Relaxed structures from a DFT study of interstitial H in amorphous Ga-Zn oxide (Ga:Zn = 1:1)

They can include metastable forms and reference structures, such as a clean host or a free molecule. Learned potentials proposed many of the starting structures, and made any amorphous part.

A periodic cell (Ga36HO90Zn36, charge -1), relaxed in r2SCAN:
163
Lattice="12.613 0 0 0 12.613 0 0 0 12.613" pbc="T T T"
O 10.442 0.596 0.156
O 2.595 10.448 0.217
Zn 6.089 6.944 0.332
O 12.546 7.451 0.507
O 8.768 10.889 0.643
O 6.588 1.124 0.799
Zn 6.813 3.058 0.866
O 6.983 8.629 1
O 0.846 3.154 1.089
Zn 9.062 5.211 1.108
O 3.92 0.139 1.17
Zn 3.916 2.114 1.286
O 11.111 5.081 1.313
Zn 8.95 8.73 1.276
Zn 0.22 1.337 1.436
O 8.563 3.42 1.415
Zn 9.492 1.756 1.48
Ga 3.43 9.226 1.462
Ga 4.362 5.256 1.665
Ga 12.009 10.972 1.731
O 0.824 12.172 1.708
O 5.197 3.567 1.9
Ga 5.662 12.507 1.902
O 5.752 6.363 2.188
Ga 0.453 7.854 2.224
O 11.291 1.988 2.448
O 8.761 6.71 2.354
Ga 8.842 11.469 2.414
Zn 2.581 12.128 2.446
Ga 1.849 3.668 2.548
O 2.773 5.186 2.453
O 2.26 8.188 2.48
Ga 11.472 3.799 2.589
O 4.609 9.835 2.741
Zn 6.565 9.545 2.813
O 12.339 9.483 2.791
O 6.904 11.463 2.755
O 10.732 11.635 2.812
O 2.731 2.069 2.858
O 8.817 0.67 2.979
O 8.874 9.627 3.019
Ga 7.145 6.735 3.34
O 5.249 0.899 3.537
Zn 10.379 6.374 3.481
O 12.309 6.739 3.524
Zn 5.869 3.777 3.711
O 0.404 3.974 3.654
Zn 10.782 0.646 3.861
O 10.257 4.374 3.91
Zn 7.198 0.81 4.038
O 2.757 11.26 4.098
O 6.969 8.302 4.326
Ga 3.817 1.779 4.383
O 6.924 5.318 4.506
Zn 2.319 7.89 4.529
Zn 8.5 4.021 4.614
Ga 12.199 10.117 4.559
Ga 4.133 10.168 4.557
O 7.189 2.659 4.724
Ga 0.476 5.509 4.706
Ga 8.974 8.953 4.73
O 4.418 3.466 5.019
O 9.546 7.21 5.028
O 12.533 11.896 5.009
O 2.082 6.099 5.236
O 0.882 9.082 5.412
O 10.577 9.812 5.37
O 10.399 1.565 5.549
O 3.871 8.562 5.45
O 2.657 1.178 5.585
O 5.505 10.722 5.649
Zn 1.815 12.113 5.56
Zn 10.847 3.435 5.723
O 7.674 12.494 5.761
Zn 3.25 4.78 6.024
H 8.049 10.785 5.975
O 12.136 4.806 6.126
Zn 6.345 8.926 6.23
O 8.18 9.845 6.25
Zn 5.967 2.8 6.281
Zn 6.289 5.774 6.329
O 9.205 4.471 6.492
Ga 9.066 0.768 6.566
Ga 9.214 6.334 6.604
Ga 6.038 12.16 6.624
Zn 11.915 12.512 6.773
O 5.247 1.187 6.902
O 7.574 7.033 7.053
Ga 1.153 9.682 7.129
O 4.482 5.923 7.195
Ga 10.328 10.114 7.213
Zn 3.824 7.856 7.324
O 2.325 11.09 7.282
O 0.39 1.246 7.45
Zn 2.265 1.775 7.36
O 2.449 3.708 7.425
O 10.018 11.996 7.444
O 6.484 4.174 7.496
O 12.21 10.576 7.717
O 10.629 6.63 7.8
Ga 11.888 5.292 7.862
O 5.537 8.652 8.049
O 8.583 1.694 8.055
Zn 8.318 3.611 8.08
O 1.997 8.35 8.103
O 5.957 11.94 8.475
O 11.229 3.801 8.714
Ga 5.02 4.789 8.689
Ga 10.449 8.251 8.744
O 3.115 0.714 8.842
Ga 4.939 0.969 8.786
O 0.763 5.814 8.814
Zn 12.356 2.155 8.931
Zn 6.974 7.49 8.902
Ga 1.963 4.351 9.034
Ga 2.494 11.628 9.062
O 4.852 2.921 9.21
Zn 5.537 10.221 9.236
Zn 9.31 0.379 9.311
Ga 1.018 7.553 9.453
Zn 11.878 11.29 9.594
O 6.187 5.853 9.731
O 8.852 7.778 9.657
O 11.228 0.703 9.825
O 8.696 4.231 9.934
O 3.423 5.115 9.865
O 11.996 8.316 9.911
O 1.186 3.016 10.017
O 3.803 10.732 10.189
O 1.091 11.278 10.207
Ga 10.498 4.182 10.38
O 10.08 10.87 10.389
O 6.79 9.456 10.622
Zn 8.736 9.476 10.706
O 5.152 0.843 10.823
Ga 7.203 4.819 10.857
O 2.208 7.589 10.875
O 8.269 0.139 10.961
Ga 4.7 2.707 11.016
O 10.963 5.804 11.158
Zn 3.073 9.242 11.239
Zn 9.326 6.826 11.322
Ga 11.522 1.384 11.511
Ga 2.891 5.949 11.462
O 11.271 3.156 11.637
O 6.25 3.477 11.655
Ga 6.676 0.288 11.765
Ga 1.407 3.026 11.878
O 1.29 5.057 11.927
Zn 11.691 8.801 11.878
O 0.671 1.119 12.035
Zn 3.966 11.813 11.968
Ga 9.623 11.78 11.953
Zn 1.036 11.651 12.144
O 3.295 2.813 12.175
O 7.789 5.943 12.23
O 9.774 8.477 12.201
Ga 6.145 9.624 12.326
Ga 12.231 5.684 12.543
O 4.36 5.878 12.54
O 4.516 8.682 12.589
O 11.971 10.608 12.556
O 5.826 11.398 12.564

A periodic cell (Ga36HO90Zn36, charge -1), relaxed in HSE06:
163
Lattice="12.613 0 0 0 12.613 0 0 0 12.613" pbc="T T T"
O 10.432 0.597 0.142
O 2.598 10.453 0.245
Zn 6.109 6.932 0.336
O 12.546 7.446 0.518
O 8.767 10.892 0.638
O 6.575 1.127 0.779
Zn 6.801 3.059 0.85
O 6.974 8.631 0.991
O 0.861 3.156 1.084
Zn 9.064 5.21 1.109
O 3.927 0.136 1.18
Zn 3.909 2.116 1.29
O 11.115 5.079 1.31
Zn 8.936 8.737 1.271
Zn 0.226 1.347 1.441
O 8.551 3.424 1.393
Zn 9.485 1.768 1.456
Ga 3.435 9.209 1.469
Ga 4.367 5.261 1.657
O 0.814 12.178 1.725
Ga 12.005 10.978 1.757
O 5.197 3.577 1.898
Ga 5.667 12.53 1.905
O 5.758 6.359 2.187
Ga 0.447 7.861 2.231
O 11.283 2.006 2.429
O 2.777 5.198 2.432
O 8.755 6.706 2.359
Ga 8.834 11.472 2.403
Zn 2.58 12.072 2.421
Ga 1.848 3.691 2.542
O 2.251 8.191 2.481
Ga 11.466 3.809 2.59
O 4.611 9.802 2.747
O 6.896 11.469 2.743
Zn 6.569 9.549 2.807
O 12.34 9.488 2.808
O 10.717 11.651 2.812
O 2.735 2.105 2.862
O 8.796 0.675 2.951
O 8.872 9.636 3.018
Ga 7.143 6.738 3.344
O 5.252 0.921 3.528
Zn 10.371 6.373 3.491
O 12.305 6.743 3.526
O 0.4 3.988 3.641
Zn 5.859 3.78 3.714
Zn 10.725 0.681 3.829
O 10.251 4.373 3.908
Zn 7.199 0.819 4.047
O 2.784 11.243 4.089
O 6.974 8.305 4.32
Ga 3.811 1.786 4.374
O 6.915 5.325 4.505
Zn 2.328 7.876 4.535
Zn 8.488 4.04 4.63
Ga 12.215 10.094 4.582
Ga 4.148 10.151 4.556
O 7.186 2.668 4.723
Ga 0.469 5.513 4.703
Ga 8.979 8.96 4.724
O 4.415 3.463 5.024
O 9.541 7.218 5.03
O 12.57 11.856 5.031
O 2.082 6.08 5.218
O 0.889 9.057 5.433
O 10.586 9.799 5.373
O 10.381 1.571 5.534
O 3.878 8.555 5.453
O 2.678 1.16 5.583
Zn 1.849 12.089 5.554
Zn 10.844 3.443 5.72
O 5.503 10.725 5.653
O 7.674 12.498 5.768
Zn 3.244 4.776 6.039
H 8.053 10.793 5.965
O 12.136 4.813 6.124
Zn 6.357 8.94 6.232
O 8.187 9.857 6.234
Zn 5.959 2.796 6.277
Zn 6.296 5.764 6.341
O 9.209 4.483 6.494
Ga 9.076 0.759 6.566
Ga 9.222 6.345 6.606
Ga 6.041 12.157 6.631
Zn 11.934 12.501 6.763
O 5.26 1.181 6.913
O 7.58 7.026 7.053
Ga 1.157 9.673 7.141
O 4.484 5.912 7.203
Ga 10.34 10.117 7.21
Zn 2.251 1.773 7.347
Zn 3.833 7.854 7.33
O 2.322 11.078 7.301
O 0.376 1.257 7.446
O 2.433 3.707 7.433
O 10.031 11.995 7.434
O 6.484 4.163 7.499
O 12.215 10.565 7.727
O 10.639 6.637 7.792
Ga 11.893 5.298 7.858
O 8.598 1.694 8.046
O 5.545 8.652 8.046
Zn 8.32 3.61 8.079
O 1.997 8.342 8.111
O 5.947 11.934 8.475
O 11.236 3.815 8.716
Ga 5.021 4.785 8.692
Ga 10.46 8.251 8.746
O 3.112 0.707 8.834
Ga 4.931 0.964 8.784
O 0.764 5.812 8.815
Zn 12.353 2.159 8.934
Zn 6.977 7.484 8.896
Ga 1.962 4.35 9.043
Ga 2.492 11.627 9.072
O 4.84 2.924 9.205
Zn 5.534 10.217 9.242
Zn 9.314 0.398 9.317
Ga 1.019 7.546 9.458
Zn 11.877 11.293 9.593
O 6.193 5.844 9.725
O 8.86 7.783 9.65
O 11.229 0.707 9.832
O 8.702 4.233 9.933
O 3.419 5.116 9.869
O 12 8.306 9.915
O 1.182 3.022 10.027
O 3.795 10.728 10.197
O 1.091 11.287 10.216
Ga 10.501 4.186 10.378
O 10.083 10.869 10.403
O 6.789 9.455 10.628
Zn 8.736 9.472 10.707
O 5.16 0.851 10.806
Ga 7.209 4.817 10.851
O 2.206 7.587 10.878
O 8.262 0.138 10.958
Ga 4.702 2.705 11.007
O 10.965 5.798 11.166
Zn 9.333 6.829 11.31
Zn 3.064 9.243 11.255
Ga 11.522 1.385 11.514
Ga 2.891 5.949 11.462
O 11.254 3.149 11.628
O 6.245 3.484 11.64
Ga 6.667 0.285 11.753
Ga 1.416 3.025 11.88
O 1.292 5.06 11.931
Zn 11.685 8.798 11.891
Ga 9.61 11.787 11.948
O 0.663 1.121 12.044
Zn 3.97 11.795 11.984
O 3.3 2.802 12.167
O 7.798 5.939 12.217
O 9.77 8.473 12.202
Zn 1.014 11.643 12.155
Ga 6.137 9.625 12.323
Ga 12.235 5.686 12.545
O 4.359 5.888 12.538
O 5.828 11.398 12.55
O 4.51 8.691 12.591
O 11.976 10.595 12.589

A periodic cell (Ga36O90Zn36), relaxed in r2SCAN:
162
Lattice="12.613 0 0 0 12.613 0 0 0 12.613" pbc="T T T"
O 4.532 8.698 0.002
O 10.44 0.63 0.136
O 2.577 10.454 0.184
Zn 6.144 6.935 0.363
O 0.009 7.451 0.506
O 8.714 10.925 0.597
O 6.447 1.157 0.804
Zn 6.783 3.08 0.867
O 7.013 8.628 0.974
O 0.881 3.167 1.103
Zn 9.087 5.265 1.099
O 3.907 0.1 1.234
Zn 3.947 2.105 1.302
O 8.555 3.473 1.302
O 11.132 5.127 1.291
Zn 8.971 8.722 1.28
Zn 9.484 1.834 1.383
Zn 0.269 1.359 1.472
Ga 3.456 9.258 1.475
Ga 4.404 5.283 1.732
Ga 11.985 11.035 1.72
O 0.829 12.191 1.757
O 5.216 3.589 1.956
Ga 5.629 12.546 1.988
O 5.785 6.408 2.234
Ga 0.495 7.867 2.22
O 11.28 2.051 2.375
O 2.781 5.221 2.45
O 8.777 6.738 2.373
Ga 8.803 11.495 2.374
O 2.288 8.225 2.495
Zn 2.563 12.121 2.53
Ga 1.887 3.685 2.561
Ga 11.5 3.851 2.563
O 12.363 9.513 2.719
O 6.892 11.485 2.748
Zn 6.615 9.55 2.795
O 4.664 9.813 2.753
O 10.686 11.695 2.775
O 8.76 0.739 2.875
O 2.764 2.087 2.885
O 8.82 9.651 2.989
Ga 7.173 6.774 3.39
Zn 10.409 6.413 3.494
O 12.342 6.757 3.511
O 5.277 0.928 3.599
O 0.421 3.993 3.646
Zn 10.621 0.763 3.723
Zn 5.884 3.792 3.767
O 10.269 4.406 3.889
Zn 7.23 0.88 4.064
O 2.842 11.209 4.148
Ga 3.822 1.772 4.431
O 7.011 8.347 4.392
Zn 2.337 7.908 4.523
Ga 12.24 10.118 4.476
O 6.924 5.364 4.553
Ga 4.256 10.141 4.579
Zn 8.515 4.128 4.668
Ga 0.527 5.537 4.686
Ga 8.935 8.973 4.729
O 7.245 2.719 4.763
O 9.572 7.237 5.031
O 0.01 11.85 4.989
O 4.434 3.449 5.067
O 10.566 9.915 5.137
O 2.131 6.112 5.231
O 0.767 8.982 5.408
O 10.467 1.626 5.494
O 3.833 8.593 5.477
O 2.656 1.091 5.588
Zn 1.881 11.981 5.626
Zn 10.881 3.528 5.673
O 5.62 10.681 5.706
O 7.772 12.589 5.757
Zn 3.288 4.801 6.041
O 12.209 4.828 6.117
Zn 5.999 2.772 6.321
Zn 11.94 0.326 6.393
Zn 6.317 5.811 6.378
Zn 6.567 9.001 6.388
O 9.286 4.579 6.515
O 8.457 9.624 6.496
Ga 9.133 0.848 6.574
Ga 6.199 12.137 6.643
Ga 9.28 6.454 6.655
Ga 10.087 10.401 6.83
O 5.3 1.13 6.884
O 4.504 5.933 7.231
O 7.612 7.004 7.177
Ga 0.853 9.441 7.165
Zn 2.276 1.787 7.323
Zn 3.858 7.871 7.3
O 10.276 12.147 7.336
O 0.38 1.398 7.437
O 2.512 3.7 7.43
O 1.709 11.043 7.383
O 6.507 4.178 7.503
O 10.813 6.751 7.739
Ga 11.973 5.305 7.847
O 11.519 9.668 7.913
O 8.623 1.821 8.015
Zn 8.358 3.753 8.069
O 1.96 8.293 8.09
O 5.537 8.671 8.071
O 6.027 11.933 8.508
O 3.103 0.587 8.702
O 11.242 3.866 8.719
Ga 5.061 4.772 8.698
Ga 4.917 0.916 8.756
O 0.841 5.755 8.848
Ga 10.836 8.179 8.918
Zn 12.351 2.218 8.96
Zn 6.962 7.548 8.981
Ga 2.033 4.291 9.058
Ga 2.338 11.588 9.056
O 4.856 2.868 9.172
Zn 5.493 10.237 9.244
Zn 9.196 0.804 9.486
Ga 1.188 7.448 9.529
O 9.116 7.953 9.558
Zn 11.684 11.438 9.583
O 6.23 5.855 9.742
O 11.144 0.832 9.845
O 3.498 5.017 9.923
O 1.237 2.968 10.036
O 8.73 4.232 9.957
O 12.226 8.219 10.121
O 3.697 10.713 10.127
O 0.885 11.349 10.151
Ga 10.533 4.222 10.397
O 9.98 10.948 10.362
O 6.798 9.309 10.573
Zn 8.743 9.507 10.719
O 5.06 0.824 10.816
Ga 7.228 4.815 10.879
O 2.403 7.522 10.884
O 8.223 0.302 11.037
Ga 4.687 2.711 10.986
O 10.991 5.85 11.143
Zn 9.361 6.889 11.282
Zn 3.136 9.223 11.258
Ga 11.561 1.431 11.548
Ga 2.992 5.879 11.515
O 11.349 3.212 11.647
O 6.257 3.458 11.626
Ga 6.589 0.319 11.778
Ga 1.438 3.034 11.899
O 1.333 5.057 11.92
Ga 9.571 11.848 11.939
Zn 11.748 8.826 11.987
Zn 3.934 11.816 11.985
O 0.694 1.112 12.058
Zn 1.011 11.648 12.116
O 3.322 2.821 12.197
O 7.843 5.993 12.192
O 9.81 8.51 12.209
Ga 6.17 9.599 12.293
O 5.806 11.364 12.441
Ga 12.271 5.7 12.524
O 11.934 10.669 12.55
O 4.455 5.848 12.586
